Relaxed point defects in KDyH4P2O9 (P21/c)

Each is one defect in a periodic cell, named by the atoms that it adds and removes. Nearby atoms may have rearranged, and its site needn't be the most stable one. Unless it was free, the lattice is the bulk crystal's, which may come from another functional.

One O vacancy (Dy8H32K8O71P16), relaxed in r2SCAN:
135
Lattice="-7.0571 0 -10.3419 14.8316 -10.4407 10.459 -14.8316 -10.4407 -10.459" pbc="T T T"
O -17.245 -11.26 -17.216
H -14.898 -13.468 -15.862
O -15.259 -8.695 -15.331
O -13.555 -6.687 -14.889
Dy -12.641 -11.706 -13.858
P -15.439 -9.32 -13.946
O -14.606 -10.551 -13.733
O -13.974 -13.492 -13.232
O -11.21 -12.873 -12.516
K -12.794 -7.498 -12.279
O -12.344 -15.082 -12.122
O -9.851 -14.924 -11.977
O -9.835 -4.438 -12.014
P -11.101 -14.127 -11.664
O -13.038 -10.996 -11.578
H -14.006 -11.105 -11.444
O -8.027 -11.948 -11.001
H -12.615 -11.627 -10.983
H -7.478 -12.661 -10.612
O -10.607 -7.042 -10.64
H -7.376 -2.052 -10.548
H -8.321 -11.338 -10.303
O -11.3 -13.852 -10.182
O -7.861 -17.569 -10.054
O -7.851 -7.003 -10.092
H -9.154 -9.204 -9.868
H -13.19 -9.117 -9.822
O -8.702 -9.846 -9.302
H -7.742 -9.604 -9.343
P -10.798 -6.81 -9.151
P -8.025 -16.85 -8.715
P -8.03 -6.387 -8.703
O -9.569 -5.848 -8.676
O -7.19 -15.611 -8.569
Dy -5.24 -14.432 -8.635
Dy -5.255 -3.973 -8.634
K -9.144 -13.529 -8.493
O -7.205 -5.151 -8.484
O -10.674 -8.091 -8.338
O -6.559 -12.644 -8.012
O -6.556 -2.185 -8.002
O -7.912 -7.424 -7.598
O -3.809 -13.301 -7.253
O -3.818 -2.852 -7.256
O -7.273 -10.38 -7.113
K -5.35 -8.296 -7.078
K -5.322 -18.665 -6.968
Dy -9.227 -9.217 -6.97
P -6.436 -11.61 -6.903
O -2.415 -11.235 -6.852
O -4.904 -11.057 -6.938
O -4.896 -0.598 -6.928
P -3.664 -12.008 -6.463
P -3.684 -1.58 -6.435
O -5.791 -15.087 -6.317
H -6.747 -14.823 -6.259
O -5.752 -4.626 -6.291
H -6.706 -4.362 -6.222
O -8.341 -14.212 -5.918
H -5.319 -14.456 -5.756
H -5.262 -4.003 -5.737
O -6.601 -12.235 -5.517
O -3.184 -19.1 -5.415
O -3.139 -8.62 -5.427
H -6.228 -16.54 -5.292
H -6.17 -6.098 -5.248
H -0.862 -14.765 -5.076
H -0.908 -4.35 -5.097
O -3.829 -12.214 -4.968
O -0.393 -8.748 -4.869
H -7.006 -7.424 -4.948
O -3.902 -1.823 -4.949
H -1.753 -16.886 -4.612
H -1.791 -6.471 -4.645
O 1.269 -6.709 -4.469
H -0.334 -16.506 -4.091
H -0.367 -6.087 -4.128
O -1.324 -5.838 -4.081
O -1.292 -16.257 -4.039
P -3.375 -19.345 -3.926
P -3.374 -8.879 -3.947
O -4.642 -9.65 -3.654
O -2.144 -20.311 -3.468
O -2.153 -9.854 -3.462
P -0.614 -9.327 -3.469
Dy 2.154 -11.714 -3.397
K -1.72 -12.631 -3.237
O 0.197 -10.564 -3.206
K -1.711 -2.144 -3.162
O -3.242 -18.072 -3.106
O -3.257 -7.618 -3.107
O 0.855 -13.54 -2.795
O -0.504 -18.726 -2.383
O -0.501 -8.268 -2.385
O 3.581 -12.846 -2.014
K 2.07 -7.374 -1.898
O 0.123 -5.312 -1.884
O 0.135 -15.781 -1.82
Dy -1.81 -16.96 -1.716
O 2.507 -15.099 -1.675
P 0.974 -14.546 -1.659
Dy -1.825 -6.485 -1.742
P 0.955 -4.079 -1.657
P 3.73 -14.126 -1.206
O 1.638 -11.082 -1.056
H 0.674 -11.302 -1.028
O -0.847 -1.329 -0.598
H 2.065 -11.75 -0.501
O 0.815 -13.882 -0.289
O 0.768 -3.46 -0.273
O 4.213 -7.077 -0.179
H 1.255 -9.584 -0.044
H 6.676 -11.125 0.204
O 3.55 -13.896 0.286
H 0.429 -8.25 0.261
H 1.129 -19.018 0.674
H 5.096 -9.431 0.653
O 0.95 -8.981 0.655
H 6.501 -8.856 0.704
O 5.977 -9.641 0.994
P 4.024 -6.796 1.303
O 2.777 -6.003 1.628
O 2.772 -16.486 1.657
O 5.274 -5.844 1.749
K 5.713 -13.52 1.939
O 4.135 -8.051 2.155
O 6.921 -7.384 2.907
O 7.595 -10.311 3.226
P 8.389 -11.554 3.528
Dy 5.623 -9.194 3.471
O 6.514 -14.192 4.548
H 6.997 -13.426 4.924
O 8.158 -12.115 4.932
H 7.794 -7.444 5.496
O 10.194 -9.673 6.871
